Relaxed structures from a DFT study of Mg on Ga's site at the threading edge (a-type) dislocation in GaN (P63mc)

They can include metastable forms and reference structures, such as a clean host or a free molecule. Learned potentials proposed many of the starting structures, and made any amorphous part.

The defect in the dipole's cell (Ga339MgN340, charge -1), relaxed in r2SCAN:
680
Lattice="27.1054 0 -0.0001 1.511 27.6512 -0.0001 0 0 10.3674" pbc="T T T"
Ga 19.521 1.54 0
Ga 16.191 1.6 0.001
Ga 22.862 1.599 0
Ga 12.82 1.766 0.002
Ga 26.25 1.755 0.001
Ga 2.558 1.94 0.001
Ga 9.427 1.949 0.001
Ga 17.883 4.282 0
Ga 21.161 4.272 0
Ga 4.123 4.738 0.003
Ga 7.867 4.755 0.004
Ga 19.521 7.005 0.001
Ga 22.718 7.03 0
Ga 16.335 7.067 0
Ga 1.945 7.353 -0.001
Ga 17.972 9.8 0.003
Ga 21.072 9.767 0.003
Ga 24.164 9.847 0.004
Ga 14.91 9.938 0.002
Ga 27.193 10.045 0.004
Ga 11.895 10.127 0.003
Ga 19.516 12.537 0.001
Ga 22.578 12.56 0.002
Ga 16.494 12.688 0
Ga 25.586 12.764 0.002
Ga 13.5 12.893 0.001
Ga 1.441 13.059 0.002
Ga 10.526 13.122 0.002
Ga 4.45 13.266 0.002
Ga 7.513 13.286 0.003
Ga 15.075 15.663 -0.001
Ga 26.978 15.771 0.001
Ga 12.077 15.861 0.003
Ga 2.893 15.974 0.004
Ga 9.045 16.013 0.005
Ga 5.967 16.055 0.004
Ga 16.723 18.417 0.004
Ga 25.328 18.483 0.006
Ga 13.693 18.604 0.002
Ga 1.272 18.685 0.005
Ga 10.619 18.746 0.005
Ga 4.378 18.796 0.005
Ga 7.505 18.815 0.005
Ga 2.666 21.494 0.001
Ga 9.111 21.544 0.002
Ga 12.323 21.45 -0.001
Ga 5.895 21.561 0.002
Ga 21.074 23.702 0.017
Ga 17.496 23.893 0.023
Ga 24.562 23.91 0.002
Ga 14.13 24.077 0.002
Ga 27.963 24.107 0
Ga 4.204 24.249 0.001
Ga 10.801 24.231 0
Ga 7.506 24.29 0.001
Ga 19.347 26.473 0.004
Ga 22.726 26.49 0.002
Ga 15.938 26.657 0.007
Ga 26.147 26.666 0.002
Ga 2.449 26.849 0.001
Ga 12.551 26.841 0.002
Ga 5.838 27 0
Ga 9.175 26.997 0
N 17.975 9.805 1.948
N 21.076 9.77 1.947
N 14.905 9.946 1.949
N 24.17 9.852 1.947
N 11.877 10.141 1.948
N 27.209 10.054 1.946
N 3.034 10.378 1.928
N 8.942 10.418 1.928
N 5.987 10.651 1.904
N 19.523 12.545 1.937
N 22.574 12.568 1.937
N 16.5 12.693 1.941
N 25.578 12.774 1.941
N 13.506 12.909 1.946
N 1.433 13.069 1.94
N 10.531 13.133 1.941
N 4.436 13.294 1.933
N 7.524 13.313 1.933
N 21.037 15.262 1.919
N 18.045 15.408 1.923
N 24.013 15.47 1.926
N 15.078 15.675 1.943
N 26.969 15.786 1.942
N 12.083 15.876 1.944
N 2.884 15.991 1.942
N 9.054 16.029 1.943
N 5.967 16.068 1.943
N 19.602 18.048 1.872
N 22.444 18.111 1.877
N 16.689 18.421 1.943
N 25.349 18.501 1.945
N 13.675 18.618 1.944
N 1.283 18.698 1.945
N 4.383 18.802 1.948
N 7.506 18.821 1.949
N 10.615 18.756 1.947
N 18.609 21.057 1.881
N 23.399 21.159 1.907
N 15.453 21.311 1.932
N 26.603 21.358 1.933
N 12.29 21.453 1.949
N 17.406 23.897 1.948
N 19.523 1.521 1.966
N 16.195 1.578 1.967
N 22.867 1.579 1.966
N 26.258 1.732 1.965
N 12.812 1.752 1.966
N 2.565 1.919 1.968
N 9.417 1.933 1.969
N 5.995 2.096 1.975
N 17.883 4.271 1.962
N 21.165 4.258 1.962
N 24.475 4.336 1.963
N 14.588 4.365 1.964
N 0.733 4.499 1.965
N 11.241 4.537 1.966
N 4.169 4.713 1.974
N 7.817 4.731 1.975
N 19.524 7.001 1.956
N 22.733 7.025 1.956
N 16.323 7.066 1.957
N 25.956 7.143 1.957
N 13.121 7.207 1.958
N 2.093 7.363 1.955
N 9.892 7.413 1.956
N 5.211 7.799 1.955
N 6.779 7.809 1.955
N 2.695 21.492 1.95
N 9.103 21.542 1.953
N 5.902 21.557 1.953
N 21.185 23.662 1.964
N 24.607 23.894 1.965
N 14.091 24.072 1.96
N 27.985 24.093 1.959
N 4.21 24.234 1.96
N 10.789 24.22 1.96
N 7.504 24.278 1.961
N 19.356 26.432 1.975
N 22.743 26.474 1.971
N 26.159 26.642 1.965
N 15.919 26.652 1.967
N 2.456 26.825 1.964
N 12.54 26.825 1.964
N 5.835 26.978 1.967
N 9.174 26.978 1.967
Ga 17.852 0.643 2.592
Ga 21.201 0.668 2.594
Ga 14.468 0.826 2.595
Ga 24.591 0.825 2.594
Ga 0.894 1.008 2.595
Ga 11.081 1.008 2.595
Ga 4.311 1.179 2.592
Ga 7.679 1.179 2.592
Ga 16.22 3.424 2.593
Ga 19.52 3.366 2.593
Ga 22.833 3.42 2.594
Ga 12.88 3.587 2.595
Ga 26.188 3.567 2.594
Ga 2.485 3.756 2.599
Ga 9.498 3.772 2.599
Ga 5.996 3.973 2.599
Ga 17.908 6.112 2.595
Ga 21.134 6.098 2.594
Ga 14.687 6.208 2.594
Ga 24.374 6.174 2.594
Ga 0.529 6.333 2.594
Ga 11.449 6.376 2.594
Ga 3.818 6.535 2.595
Ga 8.175 6.555 2.596
Ga 19.518 8.839 2.596
Ga 16.4 8.907 2.597
Ga 22.649 8.861 2.597
Ga 25.757 8.978 2.599
Ga 13.323 9.05 2.598
Ga 1.699 9.188 2.6
Ga 10.29 9.245 2.599
Ga 4.61 9.555 2.593
Ga 7.377 9.571 2.593
Ga 17.975 11.637 2.596
Ga 21.056 11.598 2.595
Ga 24.132 11.683 2.597
Ga 14.941 11.79 2.595
Ga 27.15 11.896 2.595
Ga 11.944 11.993 2.595
Ga 3.005 12.199 2.595
Ga 8.971 12.239 2.595
Ga 5.986 12.407 2.595
Ga 19.505 14.359 2.593
Ga 22.577 14.381 2.594
Ga 16.491 14.527 2.591
Ga 25.579 14.607 2.593
Ga 13.52 14.76 2.593
Ga 1.434 14.901 2.595
Ga 10.527 14.966 2.595
Ga 4.444 15.099 2.597
Ga 7.505 15.118 2.597
Ga 21.035 17.041 2.59
Ga 18.041 17.216 2.592
Ga 24.011 17.276 2.598
Ga 15.12 17.526 2.594
Ga 26.933 17.624 2.598
Ga 12.109 17.717 2.594
Ga 2.86 17.814 2.597
Ga 5.951 17.889 2.596
Ga 9.048 17.854 2.595
Ga 16.926 20.276 2.585
Ga 25.13 20.336 2.597
Ga 1.138 20.525 2.588
Ga 13.832 20.457 2.584
Ga 4.317 20.631 2.591
Ga 10.677 20.589 2.589
Ga 7.502 20.651 2.592
Mg 19.19 22.92 2.572
Ga 22.932 22.957 2.597
Ga 15.735 23.14 2.581
Ga 26.35 23.172 2.59
Ga 2.579 23.32 2.59
Ga 12.412 23.285 2.588
Ga 5.869 23.39 2.591
Ga 9.137 23.376 2.59
Ga 21.069 25.517 2.59
Ga 17.575 25.688 2.587
Ga 24.489 25.728 2.588
Ga 14.194 25.9 2.589
Ga 27.9 25.922 2.591
Ga 4.175 26.072 2.591
Ga 7.506 26.119 2.591
Ga 10.83 26.059 2.591
Ga 19.601 19.738 2.693
Ga 22.408 19.793 2.712
N 17.913 6.118 4.548
N 21.128 6.106 4.548
N 14.71 6.21 4.547
N 24.349 6.179 4.547
N 0.449 6.325 4.543
N 11.532 6.363 4.544
N 3.562 6.493 4.524
N 8.436 6.513 4.525
N 19.516 8.834 4.541
N 16.402 8.896 4.541
N 22.643 8.856 4.54
N 13.338 9.033 4.54
N 25.742 8.965 4.539
N 1.664 9.165 4.535
N 10.331 9.221 4.536
N 4.538 9.539 4.505
N 7.452 9.555 4.506
N 17.966 11.621 4.535
N 21.056 11.585 4.534
N 24.14 11.666 4.535
N 14.929 11.766 4.536
N 27.163 11.872 4.535
N 11.938 11.971 4.538
N 3.004 12.191 4.526
N 8.976 12.231 4.527
N 5.988 12.369 4.515
N 19.497 14.34 4.523
N 22.589 14.362 4.524
N 16.471 14.497 4.528
N 25.607 14.574 4.529
N 13.505 14.736 4.537
N 1.449 14.884 4.533
N 10.516 14.951 4.535
N 4.454 15.078 4.531
N 7.497 15.098 4.531
N 21.039 17.026 4.498
N 18.027 17.184 4.514
N 24.04 17.236 4.517
N 15.113 17.505 4.535
N 26.948 17.605 4.536
N 12.098 17.699 4.539
N 2.871 17.801 4.538
N 9.04 17.841 4.539
N 5.952 17.879 4.539
N 19.65 19.771 4.479
N 22.427 19.807 4.495
N 16.898 20.278 4.537
N 25.18 20.34 4.538
N 1.167 20.525 4.542
N 13.808 20.451 4.541
N 4.326 20.632 4.545
N 10.665 20.586 4.544
N 7.5 20.652 4.545
N 17.849 0.685 4.559
N 21.2 0.691 4.562
N 14.466 0.856 4.559
N 24.593 0.86 4.557
N 0.895 1.042 4.558
N 11.079 1.038 4.559
N 4.316 1.215 4.563
N 7.673 1.213 4.563
N 16.219 3.446 4.555
N 19.521 3.387 4.555
N 22.83 3.439 4.555
N 12.887 3.604 4.556
N 26.18 3.589 4.555
N 2.473 3.773 4.562
N 9.51 3.785 4.563
N 5.996 4.034 4.575
N 22.932 22.962 4.57
N 15.736 23.152 4.56
N 26.353 23.197 4.558
N 2.583 23.342 4.554
N 12.41 23.301 4.554
N 5.869 23.406 4.552
N 9.134 23.391 4.552
N 21.041 25.555 4.571
N 17.588 25.748 4.559
N 24.49 25.769 4.555
N 14.19 25.935 4.555
N 27.903 25.96 4.555
N 4.18 26.103 4.557
N 7.505 26.143 4.556
N 10.824 26.087 4.557
N 19.169 22.944 4.66
Ga 4.885 7.716 5.09
Ga 7.11 7.731 5.091
Ga 19.521 1.538 5.183
Ga 16.192 1.599 5.183
Ga 22.86 1.596 5.184
Ga 12.819 1.768 5.185
Ga 26.252 1.758 5.185
Ga 2.56 1.943 5.185
Ga 9.426 1.951 5.185
Ga 5.997 2.128 5.182
Ga 17.883 4.281 5.183
Ga 21.161 4.271 5.183
Ga 24.465 4.35 5.182
Ga 14.595 4.376 5.182
Ga 0.712 4.511 5.18
Ga 11.264 4.543 5.18
Ga 4.124 4.739 5.187
Ga 7.867 4.755 5.187
Ga 19.522 7.004 5.184
Ga 22.718 7.029 5.184
Ga 16.335 7.066 5.184
Ga 25.91 7.143 5.182
Ga 13.167 7.203 5.181
Ga 1.946 7.352 5.183
Ga 10.043 7.4 5.183
Ga 17.973 9.799 5.187
Ga 21.072 9.766 5.187
Ga 24.164 9.845 5.188
Ga 14.908 9.934 5.186
Ga 27.195 10.04 5.188
Ga 11.895 10.126 5.186
Ga 3.012 10.376 5.182
Ga 8.968 10.415 5.182
Ga 5.989 10.575 5.171
Ga 19.517 12.537 5.187
Ga 22.577 12.56 5.188
Ga 16.488 12.677 5.186
Ga 25.592 12.753 5.187
Ga 13.498 12.891 5.184
Ga 1.443 13.057 5.185
Ga 10.525 13.121 5.186
Ga 4.451 13.265 5.186
Ga 7.513 13.285 5.186
Ga 21.036 15.261 5.18
Ga 18.029 15.394 5.186
Ga 24.036 15.444 5.188
Ga 15.071 15.661 5.181
Ga 26.982 15.768 5.183
Ga 12.075 15.861 5.186
Ga 2.897 15.973 5.188
Ga 9.044 16.012 5.188
Ga 5.969 16.054 5.188
Ga 19.596 18.07 5.188
Ga 22.456 18.099 5.191
Ga 16.706 18.431 5.162
Ga 25.348 18.494 5.169
Ga 13.678 18.608 5.184
Ga 1.289 18.688 5.187
Ga 10.612 18.747 5.187
Ga 4.386 18.797 5.188
Ga 7.505 18.815 5.188
Ga 18.638 21.141 5.18
Ga 23.454 21.162 5.177
Ga 15.449 21.317 5.185
Ga 26.634 21.368 5.194
Ga 2.707 21.501 5.187
Ga 9.103 21.547 5.186
Ga 12.287 21.457 5.184
Ga 5.905 21.564 5.187
Ga 20.994 23.647 5.205
Ga 17.525 23.895 5.192
Ga 24.575 23.929 5.184
Ga 14.122 24.093 5.182
Ga 27.979 24.125 5.185
Ga 10.796 24.237 5.184
Ga 4.212 24.256 5.185
Ga 7.507 24.294 5.185
Ga 19.346 26.468 5.176
Ga 22.72 26.475 5.181
Ga 15.936 26.659 5.184
Ga 26.151 26.672 5.185
Ga 12.547 26.846 5.185
Ga 2.454 26.856 5.186
Ga 5.84 27.004 5.184
Ga 9.174 27 5.184
N 19.523 1.522 7.149
N 22.862 1.573 7.15
N 26.257 1.732 7.149
N 17.883 4.271 7.146
N 21.165 4.258 7.145
N 24.474 4.334 7.146
N 14.588 4.366 7.147
N 0.733 4.498 7.149
N 19.524 7.002 7.14
N 22.733 7.025 7.14
N 16.323 7.067 7.141
N 25.955 7.142 7.141
N 13.121 7.207 7.142
N 2.093 7.362 7.139
N 9.892 7.412 7.14
N 5.211 7.798 7.139
N 6.78 7.808 7.139
N 17.976 9.807 7.132
N 21.076 9.772 7.131
N 14.904 9.946 7.134
N 24.169 9.853 7.131
N 11.877 10.14 7.132
N 27.211 10.051 7.13
N 3.034 10.377 7.111
N 8.942 10.417 7.111
N 5.987 10.651 7.088
N 19.524 12.551 7.121
N 22.573 12.574 7.122
N 16.499 12.694 7.127
N 25.582 12.77 7.126
N 13.506 12.909 7.13
N 1.435 13.066 7.124
N 10.531 13.132 7.125
N 4.437 13.293 7.117
N 7.525 13.313 7.117
N 21.035 15.28 7.099
N 18.039 15.414 7.119
N 24.025 15.464 7.12
N 15.076 15.677 7.126
N 26.975 15.782 7.125
N 12.082 15.876 7.128
N 2.887 15.99 7.126
N 9.054 16.029 7.127
N 5.969 16.067 7.127
N 19.569 18.088 7.1
N 22.486 18.114 7.101
N 16.679 18.432 7.11
N 25.371 18.499 7.115
N 13.67 18.62 7.128
N 1.294 18.698 7.129
N 4.387 18.803 7.132
N 7.507 18.821 7.133
N 10.613 18.757 7.131
N 18.54 21.141 7.137
N 23.512 21.177 7.122
N 15.444 21.306 7.14
N 26.622 21.353 7.147
N 2.702 21.492 7.139
N 9.103 21.543 7.139
N 12.287 21.453 7.138
N 5.904 21.557 7.139
N 24.59 23.907 7.149
N 14.11 24.072 7.143
N 27.981 24.095 7.145
N 4.21 24.235 7.145
N 10.794 24.22 7.145
N 7.506 24.278 7.145
N 15.929 26.639 7.149
N 26.155 26.643 7.149
N 2.455 26.825 7.148
N 12.544 26.823 7.149
N 16.194 1.58 7.15
N 12.814 1.748 7.15
N 2.565 1.919 7.152
N 9.418 1.932 7.153
N 5.995 2.096 7.159
N 11.242 4.536 7.15
N 4.169 4.713 7.158
N 7.817 4.731 7.159
N 21.051 23.626 7.183
N 17.481 23.886 7.168
N 19.351 26.447 7.152
N 22.726 26.456 7.153
N 5.835 26.978 7.151
N 9.176 26.978 7.151
Ga 19.901 19.935 7.625
Ga 22.143 19.965 7.606
Ga 21.034 17.082 7.749
Ga 17.852 0.653 7.776
Ga 21.195 0.661 7.774
Ga 14.47 0.821 7.778
Ga 24.59 0.825 7.777
Ga 0.893 1.008 7.779
Ga 11.082 1.007 7.779
Ga 4.311 1.179 7.777
Ga 7.68 1.179 7.777
Ga 16.219 3.425 7.777
Ga 19.52 3.367 7.777
Ga 22.831 3.417 7.777
Ga 12.882 3.585 7.778
Ga 26.187 3.566 7.778
Ga 2.485 3.756 7.783
Ga 9.499 3.771 7.783
Ga 5.996 3.972 7.783
Ga 17.908 6.112 7.778
Ga 21.134 6.098 7.778
Ga 14.687 6.208 7.778
Ga 24.373 6.173 7.778
Ga 0.529 6.333 7.777
Ga 11.449 6.375 7.777
Ga 3.818 6.534 7.779
Ga 8.175 6.555 7.78
Ga 19.518 8.84 7.78
Ga 16.401 8.908 7.781
Ga 22.649 8.862 7.781
Ga 25.757 8.978 7.782
Ga 13.322 9.05 7.782
Ga 1.7 9.186 7.784
Ga 10.291 9.244 7.783
Ga 4.61 9.554 7.777
Ga 7.377 9.57 7.777
Ga 17.976 11.641 7.779
Ga 21.056 11.602 7.778
Ga 24.131 11.686 7.779
Ga 14.941 11.791 7.78
Ga 27.152 11.894 7.779
Ga 11.944 11.993 7.778
Ga 3.006 12.198 7.779
Ga 8.972 12.239 7.779
Ga 5.987 12.406 7.779
Ga 19.508 14.371 7.772
Ga 22.573 14.394 7.773
Ga 16.491 14.531 7.775
Ga 25.584 14.604 7.777
Ga 13.52 14.761 7.775
Ga 1.437 14.9 7.777
Ga 10.526 14.966 7.778
Ga 4.446 15.098 7.781
Ga 7.505 15.118 7.781
Ga 18.042 17.245 7.761
Ga 24.02 17.292 7.765
Ga 15.122 17.531 7.768
Ga 26.94 17.623 7.772
Ga 12.107 17.716 7.776
Ga 2.865 17.813 7.779
Ga 5.953 17.889 7.78
Ga 9.048 17.854 7.779
Ga 16.941 20.259 7.768
Ga 25.113 20.317 7.775
Ga 1.144 20.522 7.779
Ga 13.829 20.454 7.774
Ga 4.32 20.63 7.778
Ga 10.677 20.588 7.776
Ga 7.503 20.651 7.777
Ga 19.135 22.901 7.779
Ga 22.927 22.931 7.762
Ga 15.739 23.123 7.768
Ga 26.339 23.168 7.769
Ga 2.577 23.32 7.773
Ga 12.419 23.284 7.771
Ga 5.869 23.39 7.775
Ga 9.139 23.377 7.775
Ga 21.037 25.526 7.771
Ga 17.59 25.711 7.78
Ga 24.483 25.73 7.776
Ga 14.198 25.899 7.777
Ga 27.897 25.921 7.776
Ga 4.175 26.072 7.776
Ga 7.507 26.119 7.776
Ga 10.832 26.059 7.776
N 17.848 0.687 9.745
N 21.203 0.697 9.742
N 14.468 0.851 9.741
N 24.592 0.855 9.741
N 0.893 1.037 9.742
N 11.081 1.033 9.743
N 4.315 1.212 9.747
N 7.674 1.211 9.747
N 16.218 3.446 9.739
N 19.521 3.388 9.739
N 22.831 3.441 9.738
N 12.888 3.603 9.739
N 26.18 3.587 9.739
N 2.472 3.771 9.746
N 9.511 3.784 9.747
N 17.912 6.119 9.732
N 21.128 6.107 9.732
N 14.71 6.21 9.731
N 24.35 6.18 9.73
N 0.448 6.325 9.727
N 11.533 6.363 9.728
N 3.561 6.493 9.708
N 8.437 6.513 9.708
N 19.515 8.835 9.724
N 16.402 8.898 9.724
N 22.643 8.857 9.724
N 13.339 9.036 9.724
N 25.742 8.967 9.722
N 1.662 9.168 9.719
N 10.331 9.221 9.72
N 4.538 9.54 9.689
N 7.452 9.556 9.689
N 17.966 11.623 9.718
N 21.055 11.587 9.717
N 24.141 11.668 9.718
N 14.934 11.774 9.721
N 27.157 11.88 9.72
N 11.939 11.972 9.722
N 3.002 12.192 9.71
N 8.976 12.232 9.711
N 5.987 12.37 9.699
N 19.498 14.34 9.704
N 22.588 14.362 9.705
N 16.486 14.517 9.714
N 25.591 14.594 9.716
N 13.511 14.739 9.72
N 1.443 14.888 9.717
N 10.518 14.953 9.719
N 4.452 15.08 9.715
N 7.497 15.1 9.715
N 21.039 16.999 9.667
N 18.073 17.238 9.695
N 23.995 17.288 9.7
N 15.136 17.51 9.717
N 26.924 17.611 9.719
N 12.109 17.701 9.723
N 2.859 17.804 9.723
N 9.043 17.843 9.724
N 5.948 17.882 9.723
N 20.244 19.852 9.692
N 21.815 19.871 9.691
N 17.094 20.241 9.72
N 24.955 20.305 9.733
N 13.875 20.444 9.731
N 28.198 20.52 9.734
N 4.302 20.632 9.732
N 10.687 20.586 9.731
N 7.499 20.652 9.731
N 22.896 22.956 9.729
N 15.75 23.128 9.729
N 26.322 23.178 9.735
N 2.569 23.334 9.736
N 12.42 23.295 9.735
N 5.865 23.403 9.736
N 9.137 23.388 9.736
N 21.043 25.582 9.746
N 17.597 25.744 9.743
N 24.481 25.757 9.744
N 14.197 25.923 9.741
N 27.895 25.947 9.74
N 4.177 26.098 9.741
N 7.505 26.139 9.74
N 10.826 26.082 9.741
N 5.996 4.033 9.759
N 19.204 22.938 9.763
Ga 4.884 7.716 10.273
Ga 7.11 7.731 10.274
Ga 19.647 18.096 10.321
Ga 22.407 18.123 10.322
Ga 23.202 21.13 10.344
Ga 5.997 2.126 10.366
Ga 14.595 4.377 10.366
Ga 24.465 4.351 10.366
Ga 0.711 4.51 10.364
Ga 11.264 4.543 10.364
Ga 25.91 7.144 10.366
Ga 13.168 7.204 10.365
Ga 10.043 7.4 10.366
Ga 3.011 10.377 10.366
Ga 8.968 10.415 10.366
Ga 5.989 10.575 10.355
Ga 21.036 15.25 10.364
Ga 18.049 15.418 10.358
Ga 24.015 15.467 10.361
Ga 18.839 21.094 10.355
Ga 15.552 21.29 10.355
Ga 26.516 21.342 10.355
